Relaxed structures: Pbcn Mo2C(101) on R-3 BaSnF6(11-20)

2 cells of Mo2C(101) on 3 of BaSnF6(11-20), with [10-1] along [0001]; the film is strained by +4.9% and +4.1% in the plane and −3.2% along its normal. The learned potential PET-MAD placed the film on the substrate, for up to three pairs of terminations. DFT then relaxed up to 6 Å on each side of the interface, with the rest of the substrate held and the rest of the film rigid, and the same atoms of each slab alone.

The interface (15 Ba, 28 C, 90 F, 56 Mo and 15 Sn atoms), relaxed in r2SCAN+rVV10:
204
Lattice="3.6585 6.3382 0 -10.9806 6.3382 0 0 0 43.2" pbc="T T F"
F 0.851 2.129 6.628
F -5.25 8.467 6.628
F -0.37 8.467 6.628
F -6.449 3.863 6.936
F -1.569 3.863 6.936
F -7.67 10.201 6.936
F -3.837 4.99 7.614
F 1.042 4.99 7.614
F -5.059 11.329 7.614
Sn -3.077 3.184 7.978
Sn 1.802 3.184 7.978
Sn -4.299 9.522 7.978
Ba -6.084 6.325 8.2
Ba -1.204 6.325 8.2
Ba -7.305 12.664 8.2
F -2.262 1.412 8.416
F -8.363 7.75 8.416
F -3.484 7.75 8.416
F -4.569 2.666 9.187
F 0.311 2.666 9.187
F -5.79 9.004 9.187
F -2.153 4.037 9.538
F -8.254 10.375 9.538
F -3.374 10.375 9.538
F -9.478 5.479 10.298
F -4.598 5.479 10.298
F 0.281 5.479 10.298
F -0.87 0.502 10.719
F -6.971 6.84 10.719
F -2.091 6.84 10.719
F -9.217 8.132 11.369
F -4.337 8.132 11.369
F 0.543 8.132 11.369
Ba -0.621 3.169 11.734
Ba -6.721 9.507 11.734
Ba -1.842 9.507 11.734
Sn -8.54 6.334 11.815
Sn -3.66 6.334 11.815
Sn 1.22 6.334 11.815
F -2.982 4.525 12.215
F 1.898 4.525 12.215
F -4.203 10.863 12.215
F -5.235 5.825 12.886
F -0.356 5.825 12.886
F -6.456 12.163 12.886
F -1.488 0.873 13.302
F -7.589 7.211 13.302
F -2.71 7.211 13.302
F 0.878 2.297 13.958
F -5.223 8.635 13.958
F -0.343 8.635 13.958
F -6.356 3.682 14.373
F -1.476 3.682 14.373
F -7.577 10.02 14.373
F -8.609 4.983 15.044
F -3.729 4.983 15.044
F 1.15 4.983 15.044
Ba 0 0 15.46
Sn -3.05 3.169 15.46
Sn 1.829 3.169 15.46
Ba -6.101 6.338 15.46
Ba -1.221 6.338 15.46
Sn -4.272 9.507 15.46
F -8.472 7.694 15.875
F -3.593 7.694 15.875
F 1.287 7.694 15.875
F 0.255 2.656 16.546
F -5.846 8.994 16.546
F -0.966 8.994 16.546
F -6.979 4.042 16.962
F -2.099 4.042 16.962
F -8.2 10.38 16.962
F -4.613 5.466 17.618
F 0.267 5.466 17.618
F -5.834 11.804 17.618
F -0.866 0.513 18.033
F -6.967 6.851 18.033
F -2.087 6.851 18.033
F -3.119 1.814 18.704
F -9.22 8.152 18.704
F -4.34 8.152 18.704
Ba -5.517 3.188 19.095
Sn -8.546 6.333 19.12
Sn -3.648 6.342 19.109
Sn 1.21 6.341 19.096
Ba -0.555 3.137 19.158
Ba -6.731 9.494 19.214
F -2.987 4.53 19.527
F -4.233 10.854 19.525
F 1.908 4.553 19.559
F -6.497 12.138 20.144
F -5.213 5.84 20.197
F -0.357 5.838 20.191
F -2.698 7.24 20.593
F 2.071 7.207 20.641
F -7.608 7.143 20.658
F -4.153 2.424 21.364
F -5.16 8.599 21.363
F 0.792 2.057 21.451
F -1.469 3.619 21.598
F -6.389 3.871 21.68
F -7.644 9.857 21.914
F -3.433 5.209 22.282
F -5.185 11.235 22.348
F 1.078 4.879 22.434
Sn -3.047 3.31 22.72
Ba 3.455 6.116 22.663
Ba -1.089 6.327 22.774
Ba -5.817 6.375 22.794
Sn -4.229 9.585 22.808
Sn 1.705 2.97 23.116
F 1.056 7.785 23.208
F -3.265 7.901 23.228
F -4.598 3.646 23.908
F -5.554 8.898 24.112
F -1.751 3.812 24.154
F -7.029 4.352 24.226
F -7.851 6.81 24.172
F -0.45 1.384 24.669
F 1.543 5.456 25.076
Mo -7.797 5.616 25.921
C -6.134 11.466 25.893
Mo -2.054 2.375 25.975
C -0.413 8.192 25.96
C -3.584 5.823 26.131
Mo -4.494 3.962 26.232
C -9.122 9.025 26.245
Mo -10.126 7.262 26.296
Mo -2.372 7.453 26.542
Mo 0.242 6.301 26.596
Mo -5.385 9.549 26.616
Mo -7.984 10.701 26.553
Mo -2.142 4.887 27.471
Mo -4.984 6.558 27.498
Mo -7.66 8.075 27.502
Mo 0.518 3.343 27.732
C -3.897 8.367 27.706
C -1.614 2.782 27.837
C -7.125 5.956 27.767
C 1.571 5.187 27.866
Mo -6.478 3.882 27.975
Mo -0.998 0.717 28.108
Mo -3.732 2.281 28.139
Mo -9.271 5.443 28.117
Mo 0.046 5.848 29.194
Mo -2.632 7.471 29.243
Mo -5.395 8.985 29.181
Mo -8.089 10.633 29.3
C -2.054 5.34 29.474
C -7.499 8.484 29.492
C -1.607 9.317 29.533
C -7.068 12.477 29.573
Mo -1.468 3.297 29.846
Mo -4.186 4.816 29.762
Mo -6.889 6.436 29.788
Mo -9.645 7.978 29.802
Mo -0.278 8.341 30.916
Mo -5.768 11.511 30.916
Mo 2.49 6.818 30.961
Mo -3.001 9.987 30.961
C -0.082 2.33 31.211
C -5.573 5.499 31.211
C 0.372 6.282 31.214
C -5.119 9.452 31.214
Mo 0.989 4.187 31.456
Mo -1.734 5.835 31.505
Mo -4.502 7.356 31.456
Mo -7.225 9.004 31.505
Mo -1.572 2.942 32.61
Mo -7.063 6.112 32.61
Mo -4.312 4.601 32.651
Mo -9.802 7.77 32.651
C -3.665 2.531 32.921
C -9.155 5.7 32.921
C -3.228 6.472 32.855
C -8.719 9.641 32.855
Mo 0.651 6.809 33.198
Mo -2.112 8.285 33.157
Mo -4.84 9.978 33.198
Mo -7.602 11.454 33.157
Mo -1.953 5.524 34.287
Mo -7.443 8.693 34.287
Mo 0.914 3.906 34.399
Mo -4.576 7.075 34.399
C -1.242 3.424 34.596
C 1.937 5.804 34.628
C -6.732 6.593 34.596
C -3.553 8.973 34.628
Mo -0.689 1.315 34.837
Mo -6.179 4.484 34.837
Mo -3.346 2.845 34.938
Mo -8.837 6.014 34.938
Mo 0.227 6.429 35.752
Mo -5.263 9.598 35.752
Mo -2.104 8.094 35.875
Mo -7.594 11.263 35.875
C -4.852 3.636 36.178
Mo -3.737 5.397 36.206
C -10.343 6.805 36.178
Mo -9.228 8.566 36.206
Mo -1.036 4.159 36.402
Mo -6.526 7.329 36.402
C -1.748 6.108 36.504
C -7.238 9.277 36.504

The strained slab of Pbcn Mo2C(101) alone (28 C and 56 Mo atoms), relaxed in r2SCAN+rVV10:
84
Lattice="3.6585 6.3382 0 -10.9806 6.3382 0 0 0 24" pbc="T T F"
C -0.566 8.153 6.688
C -6.057 11.323 6.688
Mo -2.157 2.137 6.808
Mo -7.648 5.306 6.808
Mo -4.612 3.888 7.031
C -3.64 5.735 6.996
Mo -10.102 7.057 7.031
C -9.13 8.904 6.997
Mo -2.458 7.419 7.308
Mo -7.948 10.588 7.308
Mo 0.138 6.257 7.453
Mo -5.353 9.426 7.452
Mo 0.487 3.3 8.348
Mo -2.172 4.811 8.258
Mo -5.003 6.469 8.348
Mo -7.662 7.981 8.258
C -1.633 2.711 8.609
C 1.58 5.111 8.562
C -7.123 5.88 8.609
C -3.91 8.28 8.562
Mo -0.969 0.611 8.808
Mo -6.459 3.78 8.808
Mo -3.8 2.278 8.898
Mo -9.29 5.447 8.898
Mo 0.056 5.765 9.989
Mo -2.637 7.388 10.037
Mo -5.435 8.934 9.989
Mo -8.127 10.557 10.037
C -2.027 5.258 10.261
C -7.517 8.427 10.261
C -1.607 9.244 10.353
C -7.097 12.413 10.353
Mo -1.427 3.207 10.6
Mo -4.163 4.744 10.581
Mo -6.917 6.376 10.6
Mo -9.654 7.913 10.581
Mo 2.486 6.745 11.75
Mo -0.282 8.269 11.705
Mo -3.005 9.914 11.75
Mo -5.772 11.438 11.705
C -0.086 2.257 12
C -5.577 5.427 12
C 0.368 6.21 12.002
C -5.123 9.379 12.002
Mo 0.985 4.114 12.245
Mo -4.506 7.283 12.245
Mo -1.738 5.762 12.294
Mo -7.229 8.931 12.294
Mo -1.576 2.87 13.399
Mo -4.316 4.528 13.44
Mo -7.067 6.039 13.399
Mo -9.806 7.697 13.44
C -3.232 6.399 13.644
C -8.723 9.569 13.644
C -3.669 2.459 13.71
C -9.159 5.628 13.71
Mo -2.116 8.212 13.946
Mo -7.606 11.381 13.946
Mo 0.647 6.736 13.986
Mo -4.844 9.905 13.986
Mo -1.957 5.452 15.076
Mo -7.447 8.621 15.076
Mo 0.91 3.833 15.188
Mo -4.58 7.002 15.188
C -1.246 3.351 15.384
C 1.933 5.731 15.417
C -6.736 6.52 15.384
C -3.557 8.9 15.417
Mo -0.693 1.242 15.625
Mo -6.183 4.411 15.625
Mo -3.35 2.772 15.727
Mo -8.841 5.941 15.727
Mo 0.224 6.356 16.541
Mo -5.267 9.526 16.541
Mo -2.108 8.021 16.663
Mo -7.598 11.191 16.663
C -4.856 3.563 16.967
Mo -3.741 5.325 16.995
C -10.347 6.732 16.967
Mo -9.232 8.494 16.995
Mo -1.04 4.087 17.19
Mo -6.53 7.256 17.19
C -1.752 6.035 17.293
C -7.242 9.204 17.293

The interface (15 Ba, 28 C, 90 F, 56 Mo and 15 Sn atoms), relaxed in r2SCAN+rVV10:
204
Lattice="3.6585 6.3382 0 -10.9806 6.3382 0 0 0 44.8" pbc="T T F"
F 0.851 2.129 7.103
F -5.25 8.467 7.103
F -0.37 8.467 7.103
F -6.449 3.863 7.411
F -1.569 3.863 7.411
F -7.67 10.201 7.411
F -3.837 4.99 8.089
F 1.042 4.99 8.089
F -5.059 11.329 8.089
Sn -3.077 3.184 8.453
Sn 1.802 3.184 8.453
Sn -4.299 9.522 8.453
Ba -6.084 6.325 8.675
Ba -1.204 6.325 8.675
Ba -7.305 12.664 8.675
F -2.262 1.412 8.891
F -8.363 7.75 8.891
F -3.484 7.75 8.891
F -4.569 2.666 9.662
F 0.311 2.666 9.662
F -5.79 9.004 9.662
F -2.153 4.037 10.013
F -8.254 10.375 10.013
F -3.374 10.375 10.013
F -9.478 5.479 10.773
F -4.598 5.479 10.773
F 0.281 5.479 10.773
F -0.87 0.502 11.194
F -6.971 6.84 11.194
F -2.091 6.84 11.194
F -9.217 8.132 11.844
F -4.337 8.132 11.844
F 0.543 8.132 11.844
Ba -0.621 3.169 12.209
Ba -6.721 9.507 12.209
Ba -1.842 9.507 12.209
Sn -8.54 6.334 12.29
Sn -3.66 6.334 12.29
Sn 1.22 6.334 12.29
F -2.982 4.525 12.69
F 1.898 4.525 12.69
F -4.203 10.863 12.69
F -5.235 5.825 13.361
F -0.356 5.825 13.361
F -6.456 12.163 13.361
F -1.488 0.873 13.776
F -7.589 7.211 13.776
F -2.71 7.211 13.776
F 0.878 2.297 14.432
F -5.223 8.635 14.432
F -0.343 8.635 14.432
F -6.356 3.682 14.848
F -1.476 3.682 14.848
F -7.577 10.02 14.848
F -8.609 4.983 15.519
F -3.729 4.983 15.519
F 1.15 4.983 15.519
Ba 0 0 15.934
Sn -3.05 3.169 15.934
Sn 1.829 3.169 15.934
Ba -6.101 6.338 15.934
Ba -1.221 6.338 15.934
Sn -4.272 9.507 15.934
F -8.472 7.694 16.35
F -3.593 7.694 16.35
F 1.287 7.694 16.35
F 0.255 2.656 17.021
F -5.846 8.994 17.021
F -0.966 8.994 17.021
F -6.979 4.042 17.436
F -2.099 4.042 17.436
F -8.2 10.38 17.436
F -4.613 5.466 18.093
F 0.267 5.466 18.093
F -5.834 11.804 18.093
F -0.866 0.513 18.508
F -6.967 6.851 18.508
F -2.087 6.851 18.508
F -3.119 1.814 19.179
F -9.22 8.152 19.179
F -4.34 8.152 19.179
Ba -5.507 3.189 19.571
Sn -8.543 6.337 19.589
Sn -3.661 6.344 19.577
Sn 1.218 6.349 19.576
Ba -6.718 9.499 19.645
Ba -0.584 3.164 19.653
F -2.973 4.553 20.013
F -4.237 10.859 19.983
F 1.944 4.567 20.059
F -0.323 5.794 20.672
F -5.235 5.906 20.676
F -6.452 12.146 20.68
F -1.476 0.885 21.064
F -7.605 7.186 21.109
F -2.721 7.243 21.053
F -3.971 2.311 21.536
F -5.378 8.822 21.963
F 1.092 2.241 22.148
F -1.544 3.634 22.146
F -6.442 3.814 22.067
F -3.845 4.947 22.806
F -8.695 5.028 23.003
F -7.668 9.96 22.991
Sn -3.163 3.107 23.147
F 1.005 4.883 23.136
Ba -1.301 6.293 23.148
Ba 3.508 6.274 23.205
Ba -6.08 6.449 23.272
Sn -4.184 9.62 23.343
F -3.592 7.742 23.502
F 1.129 7.638 23.555
Sn 1.564 3.097 23.917
F -1.188 8.889 23.951
F -8.397 7.52 24.265
F -0.192 2.202 24.387
F -2.264 4.114 24.637
F -6.802 4.276 24.68
F -5.384 9.004 24.852
F -0.061 5.995 25.407
C -8.957 9.754 25.98
C -3.431 6.502 26.256
C -9.599 5.822 26.451
Mo -8.612 7.616 26.484
C -4.056 2.623 26.561
Mo -3.088 4.466 26.635
Mo -1.524 7.241 26.843
Mo -4.155 8.347 26.81
Mo -7.118 10.494 26.767
Mo 1.34 5.273 26.851
Mo -0.13 0.385 27.722
Mo -5.616 3.517 27.73
Mo -8.217 5.029 27.826
C -0.673 2.443 27.937
C -6.191 5.588 27.912
C -5.669 9.529 27.899
Mo -2.72 1.883 27.952
C -0.135 6.346 28.044
Mo 1.356 2.974 28.105
Mo -6.728 7.662 28.164
Mo -1.225 4.476 28.293
Mo -4.213 6.15 28.252
Mo 1.336 5.823 29.427
Mo -4.199 8.984 29.382
Mo -6.964 10.474 29.427
Mo -1.473 7.309 29.483
C -8.015 8.643 29.649
C -2.54 5.493 29.715
C 3.458 6.275 29.689
C -2.067 9.446 29.695
Mo -3.567 3.641 29.948
Mo -9.05 6.813 29.939
Mo -0.783 1.996 30.047
Mo -6.35 5.143 30.027
Mo 1.634 3.246 31.05
Mo -3.865 6.448 31.053
Mo -6.604 7.985 31.14
Mo -1.133 4.812 31.169
C -2.189 2.962 31.393
C 1.016 5.348 31.395
C -7.679 6.131 31.393
C -4.474 8.517 31.395
Mo 0.399 7.443 31.638
Mo -5.091 10.612 31.638
Mo 3.122 5.795 31.687
Mo -2.368 8.964 31.687
Mo -0.707 2.361 32.793
Mo -3.476 3.856 32.818
Mo -6.197 5.53 32.793
Mo -8.966 7.026 32.818
C 1.411 2.795 33.032
C -4.08 5.964 33.032
C -0.881 8.315 33.069
C -6.371 11.484 33.069
Mo 0.715 4.827 33.401
Mo -1.96 6.464 33.364
Mo -4.775 7.996 33.401
Mo -7.451 9.633 33.364
Mo 3.296 6.097 34.461
Mo -2.195 9.266 34.461
Mo 0.438 7.704 34.614
Mo -5.052 10.873 34.614
C -1.084 1.851 34.75
C -6.574 5.02 34.75
C -0.538 5.776 34.894
C -6.029 8.945 34.894
Mo 1.088 2.332 35.003
Mo -4.402 5.501 35.003
Mo -1.684 3.972 35.135
Mo -7.174 7.141 35.135
Mo 1.121 5.069 36.075
Mo -1.995 6.748 36.079
Mo -4.37 8.238 36.075
Mo -7.485 9.917 36.079
Mo -4.072 3.053 36.438
Mo -9.562 6.222 36.438
Mo -1.018 1.3 36.646
Mo -6.508 4.469 36.646
C -2.903 4.876 36.608
C -8.393 8.045 36.608
C 3.076 5.606 36.657
C -2.415 8.775 36.657
Mo 1.039 2.715 37.439
Mo -4.451 5.885 37.439

The strained slab of Pbcn Mo2C(101) alone (28 C and 56 Mo atoms), relaxed in r2SCAN+rVV10:
84
Lattice="3.6585 6.3382 0 -10.9806 6.3382 0 0 0 25.6" pbc="T T F"
C -3.174 6.579 7.171
C -8.665 9.748 7.172
C -3.817 2.658 7.417
C -9.307 5.827 7.417
Mo -2.874 4.535 7.506
Mo -8.364 7.704 7.507
Mo -1.266 7.265 7.727
Mo -6.756 10.434 7.727
Mo 1.571 5.22 7.791
Mo -3.919 8.389 7.791
Mo 0.139 0.349 8.67
Mo -5.351 3.518 8.67
Mo -2.457 1.885 8.783
Mo -7.947 5.054 8.783
C -0.415 2.413 8.884
C -5.905 5.582 8.883
C 0.106 6.351 8.898
C -5.384 9.52 8.898
Mo 1.609 2.918 9.156
Mo -0.96 4.469 9.159
Mo -3.881 6.087 9.156
Mo -6.45 7.638 9.159
Mo 1.571 5.796 10.337
Mo -3.92 8.965 10.337
Mo -1.159 7.274 10.411
Mo -6.649 10.443 10.411
C -2.254 5.449 10.636
C -7.745 8.618 10.636
C -1.795 9.406 10.632
C -7.285 12.575 10.632
Mo -3.318 3.625 10.904
Mo -8.808 6.794 10.904
Mo -0.572 1.952 10.986
Mo -6.062 5.121 10.986
Mo -3.587 6.412 12.009
Mo -9.077 9.581 12.009
Mo -0.854 4.783 12.102
Mo -6.344 7.952 12.102
C -1.928 2.936 12.338
C 1.276 5.322 12.341
C -7.419 6.105 12.338
C -4.214 8.491 12.341
Mo 0.659 7.417 12.584
Mo -2.108 8.938 12.632
Mo -4.831 10.586 12.584
Mo -7.598 12.107 12.632
Mo -0.447 2.335 13.738
Mo -5.937 5.504 13.738
Mo -3.216 3.831 13.763
Mo -8.706 7 13.763
C -3.819 5.938 13.977
C -0.621 8.289 14.014
C -9.31 9.107 13.977
C -6.111 11.458 14.014
Mo 0.976 4.801 14.346
Mo -1.7 6.438 14.31
Mo -4.515 7.97 14.346
Mo -7.19 9.607 14.31
Mo -1.934 9.241 15.407
Mo -7.425 12.41 15.407
Mo 0.698 7.679 15.56
Mo -4.792 10.848 15.56
C -0.824 1.825 15.695
C -6.314 4.995 15.695
C -0.278 5.75 15.839
C -5.768 8.919 15.839
Mo -4.142 5.475 15.948
Mo -9.632 8.644 15.948
Mo -1.424 3.946 16.08
Mo -6.914 7.115 16.08
Mo 1.381 5.043 17.02
Mo -1.735 6.722 17.024
Mo -4.109 8.212 17.02
Mo -7.225 9.891 17.024
Mo -3.812 3.027 17.384
Mo -9.302 6.196 17.384
Mo -0.757 1.274 17.591
Mo -6.248 4.444 17.591
C -2.643 4.85 17.554
C -8.133 8.019 17.554
C -2.154 8.749 17.603
C -7.645 11.918 17.603
Mo 1.3 2.69 18.384
Mo -4.191 5.859 18.384

The interface (15 Ba, 28 C, 90 F, 56 Mo and 15 Sn atoms), relaxed in r2SCAN+rVV10:
204
Lattice="3.6585 6.3382 0 -10.9806 6.3382 0 0 0 44.8" pbc="T T F"
F 0.851 2.129 7.207
F -5.25 8.467 7.207
F -0.37 8.467 7.207
F -6.449 3.863 7.515
F -1.569 3.863 7.515
F -7.67 10.201 7.515
F -3.837 4.99 8.194
F 1.042 4.99 8.194
F -5.059 11.329 8.194
Sn -3.077 3.184 8.557
Sn 1.802 3.184 8.557
Sn -4.299 9.522 8.557
Ba -6.084 6.325 8.779
Ba -1.204 6.325 8.779
Ba -7.305 12.664 8.779
F -2.262 1.412 8.995
F -8.363 7.75 8.995
F -3.484 7.75 8.995
F -4.569 2.666 9.766
F 0.311 2.666 9.766
F -5.79 9.004 9.766
F -2.153 4.037 10.117
F -8.254 10.375 10.117
F -3.374 10.375 10.117
F -9.478 5.479 10.877
F -4.598 5.479 10.877
F 0.281 5.479 10.877
F -0.87 0.502 11.298
F -6.971 6.84 11.298
F -2.091 6.84 11.298
F -9.217 8.132 11.948
F -4.337 8.132 11.948
F 0.543 8.132 11.948
Ba -0.621 3.169 12.313
Ba -6.721 9.507 12.313
Ba -1.842 9.507 12.313
Sn -8.54 6.334 12.394
Sn -3.66 6.334 12.394
Sn 1.22 6.334 12.394
F -2.982 4.525 12.794
F 1.898 4.525 12.794
F -4.203 10.863 12.794
F -5.235 5.825 13.466
F -0.356 5.825 13.466
F -6.456 12.163 13.466
F -1.488 0.873 13.881
F -7.589 7.211 13.881
F -2.71 7.211 13.881
F 0.878 2.297 14.537
F -5.223 8.635 14.537
F -0.343 8.635 14.537
F -6.356 3.682 14.952
F -1.476 3.682 14.952
F -7.577 10.02 14.952
F -8.609 4.983 15.624
F -3.729 4.983 15.624
F 1.15 4.983 15.624
Ba 0 0 16.039
Sn -3.05 3.169 16.039
Sn 1.829 3.169 16.039
Ba -6.101 6.338 16.039
Ba -1.221 6.338 16.039
Sn -4.272 9.507 16.039
F -8.472 7.694 16.454
F -3.593 7.694 16.454
F 1.287 7.694 16.454
F 0.255 2.656 17.125
F -5.846 8.994 17.125
F -0.966 8.994 17.125
F -6.979 4.042 17.541
F -2.099 4.042 17.541
F -8.2 10.38 17.541
F -4.613 5.466 18.197
F 0.267 5.466 18.197
F -5.834 11.804 18.197
F -0.866 0.513 18.612
F -6.967 6.851 18.612
F -2.087 6.851 18.612
F -3.119 1.814 19.284
F -9.22 8.152 19.284
F -4.34 8.152 19.284
Sn -8.541 6.34 19.692
Sn 1.228 6.339 19.669
Sn -3.675 6.353 19.661
Ba -6.719 9.51 19.734
Ba -5.441 3.179 19.78
Ba -0.635 3.169 19.763
F -7.853 4.545 20.149
F 1.901 4.543 20.128
F -2.959 4.586 20.13
F -0.378 5.789 20.668
F -10.088 5.827 20.813
F -5.203 5.823 20.808
F -2.794 7.311 21.148
F -7.583 7.168 21.211
F 2.082 7.139 21.27
F 0.879 2.294 21.897
F -4.026 2.368 21.933
F -5.267 8.652 21.932
F -1.474 3.762 22.289
F -7.651 10.022 22.331
F -2.78 9.995 22.416
Ba -1.27 6.42 22.974
F -3.805 4.918 23.221
F 1.146 4.978 23.192
F -5.051 11.211 23.299
Ba -6.113 6.198 23.357
Ba 3.62 6.338 23.44
Sn 1.795 3.117 23.452
Sn -4.313 9.383 23.497
Sn -2.876 3.127 23.683
F -8.459 7.633 23.801
F -3.664 7.558 23.794
F 0.248 2.543 24.492
F -5.943 8.699 24.47
F -1.64 4.752 24.826
F -8.055 10.198 24.944
F -3.354 10.114 25.075
F 2.011 6.804 25.348
F -1.296 7.596 25.308
Mo -0.997 5.83 26.51
Mo -6.741 9.155 26.463
C -7.915 5.756 27.246
C -2.479 2.55 27.291
C -4.929 8.242 27.288
Mo -0.836 8.391 27.287
C 0.641 4.981 27.372
Mo 1.745 6.828 27.404
Mo -3.752 10.023 27.43
Mo -6.281 11.538 27.351
Mo -0.509 3.251 27.897
Mo -2.886 4.549 27.886
Mo -5.981 6.479 27.858
Mo -8.383 7.74 27.877
Mo 2.17 4.304 28.669
Mo -3.387 7.562 28.709
Mo -6.017 9.144 28.946
C -4.375 5.678 29.044
Mo -0.551 5.983 28.969
C 1.119 2.481 29.078
C -1.214 8.076 29.205
C -6.692 11.242 29.241
Mo -0.042 0.673 29.297
Mo -5.509 3.846 29.282
Mo -2.727 2.143 29.461
Mo -8.197 5.29 29.454
Mo -2.944 5.014 30.513
Mo -8.432 8.188 30.54
Mo -0.202 3.342 30.567
Mo -5.68 6.522 30.554
C -1.236 1.475 30.877
C -6.711 4.656 30.872
C -0.831 5.443 30.912
C -6.323 8.608 30.905
Mo -4.181 9.18 31.128
Mo 1.301 6.029 31.169
Mo -1.441 7.524 31.167
Mo -6.927 10.683 31.179
Mo 0.163 0.831 32.308
Mo -2.56 2.476 32.263
Mo -5.327 4 32.308
Mo -8.05 5.645 32.263
C -3.209 4.535 32.561
C 2.735 5.318 32.558
C -8.7 7.704 32.561
C -2.755 8.487 32.558
Mo 1.664 3.462 32.804
Mo -3.826 6.631 32.804
Mo -1.103 4.982 32.852
Mo -6.594 8.152 32.852
Mo -1.248 7.864 33.907
Mo -6.738 11.033 33.907
Mo 1.502 6.151 34.063
Mo -3.989 9.32 34.063
C -2.797 1.919 34.242
C -8.287 5.088 34.242
C 0.358 4.334 34.251
C -5.133 7.503 34.251
Mo -0.7 2.512 34.5
Mo -3.48 4.001 34.528
Mo -6.191 5.681 34.5
Mo -8.97 7.17 34.528
Mo 1.884 3.7 35.678
Mo -0.986 5.452 35.666
Mo -3.606 6.869 35.678
Mo -6.476 8.621 35.666
C 0.798 1.825 35.97
C -4.693 4.994 35.97
C -1.554 7.435 36.018
C -7.045 10.604 36.018
Mo 3.406 6.266 36.123
Mo -2.085 9.435 36.123
Mo 0.51 7.997 36.226
Mo -4.98 11.166 36.226
Mo -2.972 4.294 37.075
Mo -8.462 7.463 37.075
Mo -0.661 2.568 37.189
Mo -6.151 5.737 37.189
Mo 0.878 5.355 37.371
Mo -4.613 8.524 37.371
C 2.018 7.091 37.464
C -3.472 10.26 37.464
C -1.035 4.597 37.671
C -6.525 7.766 37.671

The strained slab of Pbcn Mo2C(101) alone (28 C and 56 Mo atoms), relaxed in r2SCAN+rVV10:
84
Lattice="3.6585 6.3382 0 -10.9806 6.3382 0 0 0 25.6" pbc="T T F"
Mo -1.062 5.869 7.187
Mo -6.55 9.037 7.186
C -2.453 2.553 7.924
C -7.942 5.722 7.924
C 0.613 4.998 8.014
C -4.876 8.167 8.015
Mo -0.801 8.317 7.999
Mo -6.29 11.485 7.998
Mo 1.688 6.872 8.239
Mo -3.801 10.041 8.24
Mo -0.539 3.242 8.57
Mo -2.941 4.523 8.596
Mo -6.029 6.411 8.57
Mo -8.431 7.692 8.596
Mo 2.068 4.314 9.441
Mo -3.421 7.482 9.44
Mo -0.661 5.942 9.61
Mo -6.153 9.111 9.609
C 1.067 2.456 9.768
C -4.424 5.626 9.769
C -1.266 8.045 9.899
C -6.757 11.214 9.898
Mo -0.076 0.641 10.026
Mo -5.566 3.81 10.027
Mo -2.776 2.127 10.172
Mo -8.267 5.296 10.172
Mo -2.983 5 11.235
Mo -8.473 8.17 11.235
Mo -0.234 3.336 11.276
Mo -5.724 6.505 11.276
C -1.284 1.477 11.579
C -6.774 4.646 11.579
C -0.879 5.44 11.609
C -6.369 8.609 11.609
Mo 1.258 5.987 11.84
Mo -4.233 9.157 11.841
Mo -1.513 7.496 11.862
Mo -7.003 10.665 11.862
Mo 0.108 0.815 13.013
Mo -2.615 2.46 12.968
Mo -5.382 3.984 13.013
Mo -8.105 5.629 12.968
C -3.264 4.519 13.266
C 2.68 5.302 13.263
C -8.755 7.688 13.266
C -2.81 8.471 13.263
Mo 1.609 3.446 13.509
Mo -3.881 6.615 13.509
Mo -1.158 4.966 13.557
Mo -6.649 8.136 13.557
Mo -1.303 7.848 14.612
Mo -6.793 11.017 14.612
Mo 1.447 6.135 14.767
Mo -4.044 9.304 14.767
C -2.852 1.903 14.946
C -8.342 5.072 14.946
C 0.303 4.318 14.955
C -5.188 7.487 14.955
Mo -0.755 2.496 15.204
Mo -3.535 3.985 15.233
Mo -6.246 5.665 15.204
Mo -9.025 7.154 15.233
Mo 1.829 3.684 16.382
Mo -1.041 5.436 16.37
Mo -3.661 6.853 16.382
Mo -6.531 8.605 16.37
C 0.743 1.809 16.674
C -4.748 4.978 16.674
C -1.609 7.419 16.723
C -7.1 10.588 16.723
Mo 3.351 6.25 16.828
Mo -2.14 9.419 16.828
Mo 0.455 7.981 16.931
Mo -5.035 11.15 16.931
Mo -3.027 4.278 17.78
Mo -8.517 7.447 17.78
Mo -0.716 2.552 17.893
Mo -6.206 5.721 17.893
Mo 0.823 5.339 18.076
Mo -4.668 8.508 18.076
C 1.963 7.075 18.169
C -3.527 10.244 18.169
C -1.09 4.581 18.375
C -6.58 7.75 18.375
